Relaxed surfaces of MnAsTbTe (Pmmn)

Miller indices refer to the conventional cell with roughly a = 4.4 Å, b = 4.1 Å, c = 11.3 Å. A slab's termination, or an adsorbate's site, needn't be the most stable one. Unless it was free, the lattice is the bulk crystal's, which may come from another functional.

A (001) slab (2 As, 2 Mn, 2 Tb and 2 Te atoms), relaxed in r2SCAN+rVV10:
8
Lattice="4.0546 0 0 0 4.352 0 0 0 24.3681" pbc="T T F"
Te 1.014 3.264 7.568
Tb 3.041 1.088 8.638
As 1.014 1.088 10.762
Mn 1.014 3.264 12.082
Mn 3.041 1.088 12.286
As 3.041 3.264 13.606
Tb 1.014 3.264 15.729
Te 3.041 1.088 16.801
